Relaxed point defects in In4Sb3As (P-43m)

Each is one defect in a periodic cell, named by the atoms that it adds and removes. Nearby atoms may have rearranged, and its site needn't be the most stable one. Unless it was free, the lattice is the bulk crystal's, which may come from another functional.

Zn in place of one In atom (As6In23Sb18Zn, charge +1), loosely relaxed in r2SCAN+rVV10:
48
Lattice="6.413 -6.413 6.413 6.413 -6.413 -6.413 6.413 12.8261 0" pbc="T T T"
Zn 8.317 -4.336 -4.445
In 10.892 4.385 -4.435
Sb 9.5 -6.275 -3.245
Sb 6.394 -3.172 -3.199
Sb 9.603 0.025 -3.176
Sb 6.398 3.214 -3.193
Sb 12.945 3.111 -3.116
Sb 9.596 6.441 -3.139
In 11.322 -10.954 -1.578
In 14.357 -1.621 -1.579
In 8.006 -7.904 -1.531
In 4.97 -4.895 -1.519
In 11.231 -4.859 -1.531
In 7.919 -1.51 -1.523
In 11.249 1.539 -1.476
In 4.795 1.669 -1.492
In 7.974 4.805 -1.476
In 8.101 10.742 -1.517
Sb 15.988 -3.336 -0.058
As 12.76 -0.151 -0.064
As 6.434 0.15 -0.063
As 6.448 -6.439 0.049
Sb 9.585 -3.181 0.002
As 6.431 6.375 0.034
As 12.708 -6.421 0.053
Sb 15.991 3.223 0.084
Sb 3.134 3.27 0.076
Sb 9.724 3.285 0.106
Sb 3.404 -3.298 0.205
In 14.376 1.309 1.374
In 4.861 -1.236 1.515
In 8.005 1.594 1.537
In 14.297 -4.925 1.57
In 7.885 -4.775 1.564
In 11.223 -1.571 1.592
In 4.852 4.892 1.585
In 8.002 7.859 1.569
In 11.169 -7.921 1.667
In 11.416 4.916 1.752
Sb 6.369 -2.938 3.087
Sb 12.916 2.922 3.087
Sb 9.576 -0.002 3.235
Sb 6.389 3.171 3.189
Sb 9.448 -6.32 3.353
Sb 9.667 6.437 3.355
As 6.588 -6.506 4.227
In 7.911 -1.502 4.925
In 11.327 1.454 4.851

Zn in place of one In atom (As12In47Sb36Zn, charge -1), relaxed in r2SCAN+rVV10:
96
Lattice="6.413 12.8261 6.413 6.413 6.413 -12.8261 -6.413 12.8261 -6.413" pbc="T T T"
Sb 0.007 16.045 -16.024
In 1.589 17.749 -14.422
Sb 3.23 9.624 -12.819
As 0.004 12.828 -12.821
Sb -3.202 16.034 -12.821
Sb 3.197 16.044 -12.844
As -0.002 19.236 -12.844
Sb 3.21 22.444 -12.843
In 1.555 14.385 -11.275
In -1.54 17.704 -11.274
In 4.86 17.693 -11.288
In 1.545 20.788 -11.296
In 4.864 24.098 -11.287
In 4.921 11.238 -11.235
Sb 6.527 9.512 -9.719
Sb 3.223 6.418 -9.611
Sb 0.007 9.62 -9.616
Sb -3.199 12.831 -9.601
Sb 3.22 12.811 -9.633
Sb -0.013 16.021 -9.608
Sb 6.417 16.034 -9.622
Sb 3.197 19.234 -9.618
Sb 0 22.436 -9.619
Sb 6.417 22.443 -9.614
Sb 3.212 25.65 -9.621
In 4.918 8.006 -8.006
In 7.927 11.234 -8.012
In 1.552 11.292 -7.955
In 4.867 14.368 -7.971
In 1.535 17.688 -7.957
In 7.97 17.695 -7.962
In 4.861 20.786 -7.962
In 1.546 24.107 -7.964
In 7.97 24.103 -7.951
In 4.873 27.209 -7.965
In -1.589 14.42 -7.912
As 0.005 6.415 -6.409
Sb -3.198 9.633 -6.405
Sb 3.22 9.608 -6.429
As -0.017 12.824 -6.415
As 6.424 12.811 -6.431
Sb 3.208 16.024 -6.413
Sb 9.639 16.045 -6.4
As -0.017 19.226 -6.402
As 6.419 19.242 -6.409
Sb 3.207 22.442 -6.407
As -6.326 12.906 -6.326
Sb -3.302 15.928 -6.301
In 1.554 7.973 -4.861
In 4.869 11.275 -4.879
Zn -4.89 14.356 -4.898
In 1.531 14.375 -4.869
In 7.965 14.373 -4.883
In -1.596 17.649 -4.898
In 4.863 17.694 -4.867
In 11.319 17.735 -4.884
In 1.533 20.788 -4.862
In 7.975 20.795 -4.865
In 4.862 24.115 -4.856
In -1.593 11.336 -4.824
Sb -3.313 12.941 -3.314
Sb 0.008 3.21 -3.183
Sb -3.204 6.415 -3.204
Sb 3.194 6.399 -3.194
Sb -0.017 9.629 -3.216
Sb 3.207 12.821 -3.216
Sb -0.017 16.03 -3.203
Sb 6.419 16.028 -3.207
Sb -3.201 19.225 -3.201
Sb 3.205 19.239 -3.201
Sb 0.014 22.458 -3.187
In 1.538 11.28 -1.554
In -1.596 14.339 -1.597
In 4.865 14.372 -1.553
In 1.54 17.685 -1.551
In 7.969 17.701 -1.552
In -1.552 20.793 -1.553
In 1.592 4.826 -1.495
In -1.539 7.964 -1.54
In 4.856 7.955 -1.547
In 4.862 20.798 -1.541
In 1.529 24.149 -1.506
As 0.003 6.396 0.002
Sb 3.204 9.622 0.005
As -0.015 12.832 -0.015
As 6.418 12.828 0.006
Sb 3.214 16.031 0.003
As 0.002 19.242 0.001
In 1.548 7.951 1.547
In 1.544 14.369 1.542
In 1.549 20.801 1.548
In 4.866 11.281 1.557
In 7.964 14.383 1.559
In 4.876 17.69 1.557
Sb 3.219 12.84 3.219
In 4.908 14.351 4.907

One interstitial H atom (As6HIn24Sb18, charge -1), loosely relaxed in r2SCAN+rVV10:
49
Lattice="6.413 -6.413 6.413 6.413 -6.413 -6.413 6.413 12.8261 0" pbc="T T T"
In 11.515 5.094 -4.711
In 7.605 -5.203 -4.563
H 6.414 -6.397 -3.64
Sb 9.723 -6.411 -3.175
Sb 6.396 -3.093 -3.164
Sb 9.653 0.016 -3.236
Sb 12.879 3.173 -3.178
Sb 9.581 6.433 -3.177
In 8.03 -7.964 -1.559
In 4.858 -4.822 -1.57
In 11.298 1.539 -1.551
In 11.345 -4.814 -1.548
In 14.46 -1.573 -1.527
In 8.004 -1.484 -1.537
In 4.79 1.639 -1.501
In 7.945 4.852 -1.545
As 6.436 -6.396 -0.056
Sb 9.67 -9.632 0.012
As 12.9 -6.38 -0.038
Sb 3.188 -3.185 0.008
Sb 9.642 -3.184 -0.004
As 12.857 -0.013 -0.029
As 6.419 0.061 -0.034
Sb 9.633 3.202 -0.003
As 6.37 6.401 -0.036
Sb 16.151 -3.091 0.123
Sb 3.049 3.051 0.189
In 11.329 -7.903 1.499
In 7.959 -4.859 1.522
In 14.421 -4.819 1.522
In 4.899 -1.513 1.502
In 11.308 -1.523 1.55
In 14.38 1.538 1.528
In 4.815 4.821 1.477
In 11.312 4.891 1.507
In 7.925 7.938 1.508
In 7.962 1.555 1.566
Sb 9.615 6.418 3.147
Sb 9.663 -6.375 3.157
Sb 12.817 -3.216 3.206
Sb 6.456 -3.148 3.163
Sb 9.633 0.005 3.217
Sb 12.819 3.194 3.162
Sb 6.443 3.266 3.192
In 4.857 -4.814 4.746
In 8.013 -7.977 4.757
In 8.062 -1.605 4.917
In 11.236 1.608 4.886
As 6.415 -6.409 6.189

One interstitial H atom (As12HIn48Sb36, charge +1), loosely relaxed in r2SCAN+rVV10:
97
Lattice="6.413 12.8261 6.413 6.413 6.413 -12.8261 -6.413 12.8261 -6.413" pbc="T T T"
H 0.676 19.884 -18.553
Sb 3.267 19.158 -15.966
In 4.846 14.386 -14.388
In 4.859 27.181 -14.377
In 1.501 17.678 -14.338
In 4.9 20.786 -14.334
As 6.405 12.855 -12.829
Sb 3.2 16.027 -12.823
As -0.007 19.234 -12.793
As 6.428 19.221 -12.808
Sb 3.202 22.438 -12.828
As 6.406 25.637 -12.828
In 4.848 11.314 -11.321
In 1.538 14.369 -11.286
In 7.963 14.383 -11.274
In -1.566 17.679 -11.272
In 4.86 17.689 -11.28
In 1.548 20.795 -11.269
In 7.952 20.798 -11.284
In 4.861 24.1 -11.28
In 7.953 27.178 -11.284
Sb 3.202 12.82 -9.623
Sb 9.612 12.81 -9.623
Sb -0.004 16.02 -9.622
Sb 6.401 16.02 -9.621
Sb 3.204 19.229 -9.625
Sb 9.59 19.21 -9.645
Sb 6.406 22.436 -9.617
Sb 3.203 25.642 -9.623
Sb 9.617 25.64 -9.618
Sb 6.419 28.834 -9.614
Sb 6.337 9.684 -9.547
In 1.55 11.266 -7.975
In -1.521 14.331 -7.977
In 4.853 14.375 -7.963
In 1.551 17.681 -7.975
In 7.937 17.688 -7.965
In 4.853 20.785 -7.967
In 11.19 20.838 -8.042
In 1.543 24.102 -7.967
In 7.947 24.107 -7.969
In 4.854 27.188 -7.959
In 4.844 7.916 -7.931
In 7.953 11.324 -7.91
As 12.592 18.996 -6.64
Sb -3.134 16.102 -6.484
Sb 3.2 9.606 -6.413
As 0.029 12.821 -6.415
As 6.381 12.834 -6.386
Sb 3.204 16.028 -6.415
Sb 9.575 15.984 -6.435
As 0.024 19.249 -6.44
As 6.397 19.229 -6.419
Sb 3.208 22.446 -6.418
Sb 9.601 22.442 -6.402
As 6.41 25.645 -6.416
In 1.537 7.955 -4.872
In -1.515 11.266 -4.907
In 4.848 11.267 -4.86
In 1.554 14.383 -4.861
In -1.495 17.739 -4.866
In 4.856 17.69 -4.866
In 1.564 20.778 -4.887
In 7.933 20.778 -4.875
In 4.868 24.101 -4.875
In 7.936 14.363 -4.848
In 11.181 17.59 -4.817
In -4.453 14.793 -4.452
Sb 3.197 6.406 -3.206
Sb -0.001 9.613 -3.208
Sb 6.407 9.614 -3.205
Sb 3.198 12.815 -3.206
Sb -0.005 16.024 -3.203
Sb 6.404 16.031 -3.202
Sb 3.199 19.229 -3.205
Sb 9.599 19.238 -3.207
Sb -0.025 22.398 -3.246
Sb 6.404 22.437 -3.205
Sb 3.202 25.652 -3.222
In 1.5 4.899 -1.56
In 4.859 7.961 -1.557
In 1.543 11.276 -1.551
In 4.856 14.37 -1.557
In 4.864 20.775 -1.555
In 1.594 24.005 -1.641
In 1.545 17.687 -1.547
In 7.946 17.686 -1.543
Sb 3.201 9.609 -0.007
As 6.404 12.815 -0.012
Sb 3.207 16.022 -0.003
Sb 9.616 16.024 -0.004
As 6.407 19.231 0.001
Sb 3.209 22.423 0.011
In 4.86 11.276 1.529
In 7.948 14.366 1.523
In 4.856 17.692 1.539
Sb 6.419 16.026 3.194
